Relaxed surfaces of CaMgAu (Pnma)

Miller indices refer to the conventional cell with roughly a = 7.6 Å, b = 4.4 Å, c = 8.7 Å. A slab's termination, or an adsorbate's site, needn't be the most stable one. Unless it was free, the lattice is the bulk crystal's, which may come from another functional.

A (112) slab (16 Au, 16 Ca and 16 Mg atoms), relaxed in r2SCAN:
48
Lattice="8.6168 0 0 -4.1586 11.4997 0 0 0 25.0692" pbc="T T F"
Mg 0.901 7.514 7.609
Au 2.458 2.495 7.918
Ca 4.763 4.526 7.904
Au -0.843 5.411 7.869
Ca 3.073 10 8.139
Mg -2.211 11.311 8.202
Mg 4.757 1.057 8.308
Ca -0.588 2.342 8.429
Ca -2.327 7.871 8.676
Au 0.095 9.903 8.884
Mg 1.602 4.864 9.027
Au 3.293 7.082 8.998
Au 5.605 2.843 10.418
Au -3.999 11.484 10.367
Mg -1.328 5.075 10.453
Ca 2.573 2.039 10.778
Ca 0.926 7.654 10.941
Mg 4.128 8.805 11.095
Mg -1.603 10.147 11.114
Ca 1.603 11.312 11.263
Ca 4.098 5.395 11.532
Au 1.065 4.615 11.787
Au -2.122 7.454 11.757
Mg -0.65 2.353 11.853
Mg 5.108 2.6 13.216
Au 3.393 0.338 13.282
Au 2.421 8.999 13.313
Ca -3.798 11.057 13.537
Ca -1.303 5.141 13.806
Mg 1.903 6.305 13.955
Mg 4.788 7.648 13.974
Ca -0.626 8.798 14.128
Ca 1.886 2.914 14.292
Mg 1.628 11.377 14.616
Au 7.47 2.11 14.651
Au 4.298 4.969 14.703
Mg 2.856 0.088 16.042
Au -2.993 9.371 16.072
Au 0.205 6.55 16.185
Ca 2.627 8.582 16.393
Ca 5.046 2.61 16.64
Mg -0.298 3.896 16.761
Mg 2.51 5.142 16.867
Ca 5.844 6.453 16.93
Ca 8.312 0.427 17.165
Au 2 2.457 17.151
Au 1.143 11.041 17.2
Mg -0.601 8.938 17.46

A (101) slab (8 Au, 8 Ca and 8 Mg atoms), relaxed in r2SCAN:
24
Lattice="4.3827 0 0 0 11.4162 0 0 0 24.7204" pbc="T T F"
Ca 3.287 10.947 7.522
Au 1.096 8.736 7.779
Ca 1.096 5.689 7.881
Mg 3.287 2.922 8.395
Au 1.096 1.285 8.952
Mg 3.287 7.926 9.142
Au 3.287 5.242 9.986
Mg 1.096 10.105 10.051
Mg 1.096 3.568 10.597
Ca 3.287 1.01 11.164
Ca 1.096 6.988 11.607
Au 3.287 9.26 11.6
Au 1.096 2.156 13.121
Ca 3.287 4.428 13.113
Ca 1.096 10.406 13.556
Mg 3.287 7.849 14.124
Mg 3.287 1.311 14.669
Au 1.096 6.175 14.734
Mg 1.096 3.49 15.578
Au 3.287 10.131 15.768
Mg 1.096 8.494 16.326
Ca 3.287 5.727 16.839
Au 3.287 2.68 16.942
Ca 1.096 0.469 17.198

A (210) slab (16 Au, 16 Ca and 16 Mg atoms), relaxed in r2SCAN:
48
Lattice="8.6769 0 0 0 11.4836 0 0 0 25.113" pbc="T T F"
Au 1.166 0.46 7.795
Ca 2.811 3.096 7.81
Au 3.173 6.202 7.795
Ca 1.527 8.838 7.81
Mg 0.498 5.616 8.253
Mg 3.84 11.358 8.253
Mg 8.068 2.529 8.374
Mg 4.948 8.271 8.374
Ca 5.844 5.09 8.865
Ca 7.172 10.831 8.865
Au 5.421 1.981 9.114
Au 7.594 7.722 9.114
Au 1.062 3.789 10.289
Au 3.277 9.531 10.289
Ca 1.531 0.695 10.663
Ca 2.808 6.437 10.663
Mg 3.802 3.178 11.048
Mg 0.536 8.919 11.048
Mg 4.883 0.178 11.212
Mg 8.132 5.919 11.212
Ca 7.145 2.672 11.683
Ca 5.871 8.414 11.683
Au 5.41 5.3 11.936
Au 7.606 11.042 11.936
Au 3.267 1.39 13.177
Au 1.071 7.132 13.177
Ca 1.532 4.019 13.43
Ca 2.806 9.76 13.43
Mg 0.545 0.771 13.901
Mg 3.793 6.513 13.901
Mg 4.875 3.513 14.065
Mg 8.141 9.255 14.065
Ca 5.869 0.254 14.45
Ca 7.146 5.995 14.45
Au 7.615 2.902 14.824
Au 5.4 8.643 14.824
Au 3.256 4.71 15.999
Au 1.083 10.452 15.999
Ca 2.833 1.601 16.248
Ca 1.505 7.343 16.248
Mg 0.609 4.161 16.739
Mg 3.729 9.903 16.739
Mg 8.179 1.074 16.86
Mg 4.837 6.816 16.86
Au 5.504 0.488 17.318
Ca 5.866 3.594 17.303
Au 7.511 6.23 17.318
Ca 7.15 9.336 17.303

A (212) slab (20 Au, 20 Ca and 20 Mg atoms), relaxed in r2SCAN:
60
Lattice="11.4162 0 0 4.8214 10.4224 0 0 0 26.7335" pbc="T T F"
Ca 11.841 1.927 7.637
Au 15.035 9.666 7.815
Ca 3.781 6.532 8.258
Mg 8.441 1.267 8.35
Mg 6.183 9.017 8.381
Mg 3.563 0.909 8.818
Au 6.804 6.366 8.814
Au 2.783 3.536 8.858
Ca 5.814 3.429 9.015
Mg 12.699 8.727 8.995
Au 6.174 0.354 9.684
Ca 9.199 8.177 9.716
Ca 11.877 5.334 9.875
Au 10.125 2.756 9.965
Mg 8.442 4.888 10.539
Ca 15.289 10.18 10.668
Mg 1.372 2.219 10.82
Au 6.992 9.951 10.916
Au 14.107 7.269 11.046
Mg 3.528 4.583 11.259
Mg 7.848 1.855 11.354
Ca 5.821 7.068 11.446
Ca 4.425 1.371 12.099
Au 6.192 3.986 12.078
Au 10.072 6.467 12.192
Ca 11.814 9.079 12.224
Ca 10.398 3.41 12.958
Mg 8.384 8.586 13.03
Mg 12.769 5.905 13.117
Au 2.155 3.208 13.292
Au 9.261 0.478 13.441
Mg 14.885 8.203 13.617
Mg 7.853 5.522 13.703
Ca 1.018 0.276 13.776
Ca 4.423 5.029 14.509
Au 6.166 7.641 14.542
Ca 6.991 2.315 14.634
Au 10.046 10.122 14.655
Ca 10.417 7.04 15.287
Mg 3.569 1.831 15.379
Mg 12.709 9.526 15.474
Au 13.547 6.839 15.688
Au 9.245 4.157 15.818
Mg 10.044 1.467 15.914
Ca 12.365 3.929 16.065
Mg 7.796 9.221 16.194
Au 1.291 0.93 16.768
Ca 4.361 8.774 16.859
Au 5.243 3.332 17.05
Ca 7.039 5.932 17.017
Ca 5.602 0.257 17.719
Mg 3.538 5.381 17.738
Au 8.633 0.15 17.876
Mg 7.854 2.777 17.916
Au 9.434 7.742 17.919
Mg 2.975 2.419 18.383
Mg 10.055 5.092 18.353
Ca 12.457 7.576 18.475
Au 12.618 4.442 18.918
Ca 10.991 1.759 19.097

A (211) slab (16 Au, 16 Ca and 16 Mg atoms), relaxed in r2SCAN:
48
Lattice="9.7209 0 0 -3.9518 10.7822 0 0 0 25.3238" pbc="T T F"
Mg 7.735 1.085 7.741
Ca 5.738 9.063 8.292
Au 1.439 6.1 8.498
Mg -0.942 7.493 8.545
Ca 2.867 3.302 8.554
Au 6.457 6.081 8.592
Ca -0.862 4.135 8.686
Mg -1.032 10.749 8.739
Au 0.468 1.286 9.012
Au 5.331 1.378 9.009
Ca 1.951 9.133 9.048
Mg 3.933 6.353 9.673
Mg 5.855 3.84 10.145
Au -0.515 8.976 10.881
Ca 7.699 1.094 11.01
Au 4.326 8.775 11.01
Mg -2.966 10.338 11.204
Ca 0.874 6.163 11.349
Mg 0.972 2.72 11.364
Ca 6.885 6.908 11.367
Au 3.406 4.259 11.483
Ca 3.992 1.187 11.744
Au -1.441 4.097 11.746
Mg 1.913 9.193 12.451
Mg 3.856 6.694 12.872
Au 1.441 1.008 13.578
Ca 5.729 3.918 13.58
Au 6.315 0.846 13.841
Mg 8.749 2.385 13.96
Ca -1.116 8.979 13.957
Ca 4.895 9.724 13.975
Mg -0.986 5.549 14.119
Ca 2.022 4.011 14.314
Au 1.444 7.112 14.313
Au 6.284 6.911 14.443
Mg 3.866 1.265 15.179
Mg 1.836 9.534 15.65
Au 4.39 3.727 16.315
Au -0.468 3.819 16.311
Ca 3.818 6.754 16.276
Ca 0.862 0.97 16.638
Mg 6.801 5.138 16.585
Au -0.687 9.806 16.732
Ca 6.854 1.803 16.77
Mg -3.01 8.394 16.779
Au 4.33 9.787 16.826
Ca 0.031 6.824 17.032
Mg 1.986 4.019 17.583

A (103) slab (16 Au, 16 Ca and 16 Mg atoms), relaxed in r2SCAN:
48
Lattice="4.3827 0 0 0 23.8886 0 0 0 25.1915" pbc="T T F"
Au 3.287 0.818 7.829
Mg 3.287 17.75 7.769
Ca 3.287 10.522 8.438
Au 3.287 20.459 8.436
Ca 1.096 22.663 8.409
Ca 3.287 14.35 8.471
Mg 1.096 7.725 8.554
Ca 1.096 2.794 8.673
Mg 3.287 5.497 8.809
Au 1.096 16.538 8.99
Mg 1.096 19.261 9.43
Au 1.096 12.318 9.619
Au 3.287 7.908 10.171
Mg 3.287 0.737 10.459
Au 3.287 3.562 10.812
Mg 1.096 14.673 11.106
Ca 3.287 17.269 11.092
Ca 1.096 5.782 11.302
Ca 3.287 21.216 11.262
Ca 1.096 9.791 11.391
Mg 3.287 12.411 11.354
Au 1.096 23.411 11.625
Mg 1.096 2.327 12.106
Au 1.096 19.2 12.295
Au 3.287 14.752 12.897
Mg 3.287 7.737 13.086
Au 3.287 10.541 13.566
Ca 3.287 0.273 13.801
Mg 1.096 21.542 13.837
Ca 3.287 4.281 13.89
Ca 1.096 12.737 13.93
Ca 1.096 16.684 14.1
Mg 3.287 19.28 14.086
Au 1.096 6.502 14.379
Mg 1.096 9.327 14.732
Au 1.096 2.156 15.02
Au 3.287 21.634 15.573
Mg 3.287 14.691 15.762
Au 3.287 17.415 16.202
Mg 1.096 4.567 16.383
Ca 3.287 7.27 16.518
Mg 3.287 2.339 16.637
Ca 1.096 19.602 16.72
Ca 3.287 11.289 16.782
Au 1.096 13.494 16.755
Ca 1.096 23.43 16.753
Au 1.096 9.246 17.362
Mg 1.096 16.203 17.423

A (213) slab (24 Au, 24 Ca and 24 Mg atoms), relaxed in r2SCAN:
72
Lattice="11.4836 0 0 -1.4478 12.1426 0 0 0 27.5506" pbc="T T F"
Au 10.511 3.612 7.842
Mg 1.114 5.313 8.109
Ca 9.639 0.596 8.163
Au 1.259 0.064 8.351
Ca 9.365 6.304 8.409
Mg 10.156 9.706 8.353
Ca 3.985 1.505 9.014
Mg 1.613 10.294 9.13
Au 0.452 7.779 9.335
Ca 3.491 7.244 9.353
Mg 0.799 2.506 9.481
Au 7.096 1.632 9.704
Au 2.881 4.306 9.988
Mg 9.183 3.378 10.123
Au 8.102 10.316 10.109
Ca 5.014 10.798 10.119
Mg 6.879 7.836 10.286
Ca 5.963 4.399 10.398
Ca -0.809 11.678 11.138
Mg 9.853 8.353 11.15
Au 8.573 5.859 11.306
Ca 0.26 5.369 11.371
Mg 8.923 0.57 11.474
Au 2.332 11.772 11.517
Au 11.027 2.364 11.991
Au 4.713 8.287 11.983
Mg 5.877 1.429 12.109
Ca 1.609 8.771 12.137
Mg 3.51 5.754 12.352
Ca 2.658 2.422 12.481
Mg 6.505 6.409 13.131
Ca 7.37 9.707 13.052
Ca 8.424 3.392 13.378
Au 5.301 3.877 13.431
Mg 4.11 10.731 13.43
Au -0.993 9.772 13.587
Au 7.684 0.39 13.963
Au 1.39 6.285 14.12
Mg 1.133 11.573 14.12
Ca 9.75 6.77 14.172
Mg 0.185 3.753 14.42
Ca 10.804 0.455 14.499
Ca 4.032 7.74 15.07
Mg 3.181 4.408 15.198
Ca 5.082 1.391 15.414
Mg 0.813 8.733 15.442
Au 1.977 1.874 15.567
Au 7.147 7.798 15.56
Au 2.911 10.533 16.034
Mg 9.251 9.591 16.077
Au 9.601 4.303 16.244
Ca 6.431 4.793 16.179
Mg 8.322 1.809 16.4
Ca 6.052 10.626 16.412
Ca 0.728 5.763 17.152
Mg -0.188 2.326 17.265
Mg 8.991 6.784 17.428
Ca 0.229 11.506 17.432
Au 8.624 11.989 17.442
Au 3.81 5.856 17.562
Au -0.406 8.53 17.846
Mg 5.892 7.656 18.07
Au 6.239 2.383 18.215
Ca 3.2 2.918 18.198
Mg 3.63 12.011 18.42
Ca 2.706 8.657 18.537
Ca 8.81 3.858 19.142
Mg 8.018 0.456 19.198
Au 5.431 10.098 19.199
Mg 5.577 4.849 19.441
Ca 8.535 9.566 19.388
Au 7.663 6.55 19.709

A (010) slab (12 Au, 12 Ca and 12 Mg atoms), relaxed in r2SCAN:
36
Lattice="7.419 0 0 0 8.6769 0 0 0 25.9767" pbc="T T F"
Mg 0.958 4.968 7.49
Mg 4.668 8.047 7.49
Ca 0.312 1.391 7.563
Ca 4.021 2.948 7.563
Au 5.681 5.498 7.734
Au 1.971 7.517 7.734
Au 5.457 1.104 9.586
Au 1.747 3.234 9.586
Mg 2.721 0.561 9.71
Mg 6.43 3.778 9.71
Ca 3.44 5.848 9.76
Ca 7.149 7.167 9.76
Ca 0.251 1.528 11.882
Ca 3.961 2.81 11.882
Mg 1.026 4.86 11.886
Au 5.694 5.414 11.908
Au 1.984 7.602 11.908
Mg 4.735 8.155 11.886
Mg 2.684 0.521 14.091
Au 5.435 1.075 14.068
Au 1.725 3.263 14.068
Mg 6.393 3.817 14.091
Ca 3.458 5.867 14.095
Ca 7.168 7.149 14.095
Ca 0.27 1.51 16.216
Ca 3.979 2.829 16.216
Mg 0.989 4.899 16.266
Mg 4.698 8.116 16.266
Au 5.672 5.443 16.391
Au 1.962 7.573 16.391
Au 5.448 1.16 18.243
Au 1.738 3.179 18.243
Ca 3.398 5.729 18.414
Ca 7.107 7.286 18.414
Mg 2.751 0.63 18.487
Mg 6.461 3.708 18.487

A (011) slab (12 Au, 12 Ca and 12 Mg atoms), relaxed in r2SCAN:
36
Lattice="7.419 0 0 0 9.7209 0 0 0 26.1678" pbc="T T F"
Ca 4.14 4.087 7.679
Ca 6.989 8.948 7.679
Mg 2.654 1.043 8.465
Mg 1.055 5.903 8.465
Au 5.36 1.52 8.849
Au 5.768 6.381 8.849
Au 1.836 3.493 9.611
Au 1.873 8.353 9.611
Mg 6.521 3.883 9.859
Mg 4.608 8.743 9.859
Ca 0.235 0.891 10.864
Ca 3.475 5.751 10.864
Ca 3.956 2.069 11.422
Ca 7.173 6.929 11.422
Mg 1.042 3.861 12.324
Mg 2.668 8.722 12.324
Au 5.72 4.355 12.579
Au 5.409 9.215 12.579
Au 1.699 1.414 13.588
Au 2.01 6.275 13.588
Mg 6.377 1.908 13.844
Mg 4.751 6.768 13.844
Ca 3.463 3.7 14.746
Ca 0.246 8.561 14.746
Ca 3.945 0.018 15.304
Ca 7.184 4.879 15.304
Mg 0.898 1.886 16.309
Mg 2.811 6.747 16.309
Au 5.583 2.276 16.557
Au 5.546 7.137 16.557
Au 2.059 4.249 17.318
Au 1.651 9.109 17.318
Mg 4.765 4.726 17.703
Mg 6.364 9.587 17.703
Ca 3.279 1.682 18.489
Ca 0.43 6.542 18.489

A (013) slab (20 Au, 20 Ca and 20 Mg atoms), relaxed in r2SCAN:
60
Lattice="7.419 0 0 0 15.7531 0 0 0 25.7648" pbc="T T F"
Ca 0.166 7.142 7.573
Ca 3.543 15.019 7.573
Mg 2.768 4.773 7.903
Mg 0.941 12.65 7.903
Au 2.187 2.069 7.966
Au 1.523 9.945 7.966
Mg 4.848 2.529 8.215
Mg 6.28 10.406 8.215
Ca 7.286 0.048 8.579
Au 5.38 5.251 8.557
Ca 3.843 7.924 8.579
Au 5.749 13.127 8.557
Ca 0.274 3.589 9.857
Ca 3.435 11.465 9.857
Au 1.704 6.332 10.109
Au 2.006 14.208 10.109
Mg 2.748 1.173 10.383
Mg 0.961 9.049 10.383
Mg 6.363 6.698 10.681
Mg 4.765 14.575 10.681
Au 5.5 1.527 10.768
Au 5.629 9.403 10.768
Ca 3.969 4.294 11.05
Ca 7.16 12.17 11.05
Ca 3.427 7.778 12.32
Ca 0.282 15.655 12.32
Au 1.73 2.694 12.544
Au 1.98 10.57 12.544
Mg 1.006 5.419 12.72
Mg 2.703 13.296 12.72
Mg 6.413 3.018 13.045
Mg 4.716 10.894 13.045
Au 5.689 5.744 13.22
Au 5.439 13.62 13.22
Ca 3.992 0.659 13.445
Ca 7.137 8.536 13.445
Ca 3.45 4.144 14.715
Ca 0.26 12.02 14.715
Au 1.919 6.911 14.997
Au 1.79 14.787 14.997
Mg 1.056 1.739 15.083
Mg 2.654 9.616 15.083
Mg 4.671 7.264 15.382
Mg 6.458 15.141 15.382
Au 5.715 2.106 15.656
Au 5.413 9.982 15.656
Ca 7.145 4.848 15.908
Ca 3.984 12.725 15.908
Ca 3.576 0.513 17.186
Au 2.039 3.186 17.208
Ca 0.133 8.39 17.186
Au 1.67 11.063 17.208
Mg 2.571 5.908 17.55
Mg 1.139 13.785 17.55
Au 5.232 6.368 17.799
Au 5.896 14.245 17.799
Mg 4.651 3.664 17.862
Mg 6.478 11.541 17.862
Ca 7.253 1.295 18.192
Ca 3.876 9.172 18.192

A (113) slab (20 Au, 20 Ca and 20 Mg atoms), relaxed in r2SCAN with the first 24 atoms held:
60
Lattice="8.6168 0 0 -1.9295 14.2632 0 0 0 26.4236" pbc="T T F"
Mg 5.743 0.014 11.661
Ca 7.317 5.356 11.792
Ca 1.894 3.065 11.904
Au 7.474 2.212 12.027
Au 2.407 9.247 12.101
Mg 1.909 6.471 12.178
Mg 4.778 7.792 12.506
Au 4.28 5.016 12.583
Au -0.787 12.051 12.657
Ca 4.793 11.199 12.78
Ca -0.63 8.907 12.892
Mg 0.944 14.249 13.023
Mg 1.585 11.282 13.957
Ca 5.088 2.361 14.087
Ca 8.282 0.07 14.2
Au 3.315 13.481 14.322
Au 0.178 6.252 14.397
Mg -0.32 3.476 14.474
Mg 2.549 4.798 14.801
Au 2.051 2.021 14.879
Au 5.601 9.056 14.953
Ca 2.564 8.204 15.075
Ca 5.758 5.913 15.188
Mg -1.285 11.255 15.318
Mg 6.297 12.414 7.734
Au 0.159 0.881 7.811
Mg 0.54 13.753 7.946
Ca 2.505 2.91 8.19
Ca 5.761 0.597 8.309
Au 5.524 3.779 8.337
Au 0.046 11.117 8.258
Mg 7.266 5.908 8.521
Mg 7.974 3.006 9.343
Ca 0.82 8.329 9.47
Ca 4.045 6.033 9.639
Au 1.044 5.214 9.771
Mg 4.19 9.546 9.847
Au 4.688 12.271 9.921
Au 3.373 0.76 10.313
Au 6.455 7.967 10.283
Mg 6.982 10.702 10.269
Ca -1.597 14.193 10.549
Ca 1.675 11.887 10.57
Mg 5.066 2.937 10.8
Mg -0.625 8.312 16.154
Ca 0.9 13.607 16.408
Ca 4.068 11.397 16.545
Au 1.09 10.464 16.557
Au 6.618 3.3 16.723
Mg 6.139 0.564 16.784
Au 6.49 13.266 17
Mg 0.316 1.745 17.112
Au 3.404 6.116 17.228
Ca 3.642 3.065 17.416
Ca 0.387 5.257 17.361
Mg 5.119 8.295 17.591
Mg 5.809 5.435 18.473
Ca -1.168 10.756 18.567
Au 7.536 7.603 18.658
Ca 1.887 8.411 18.683
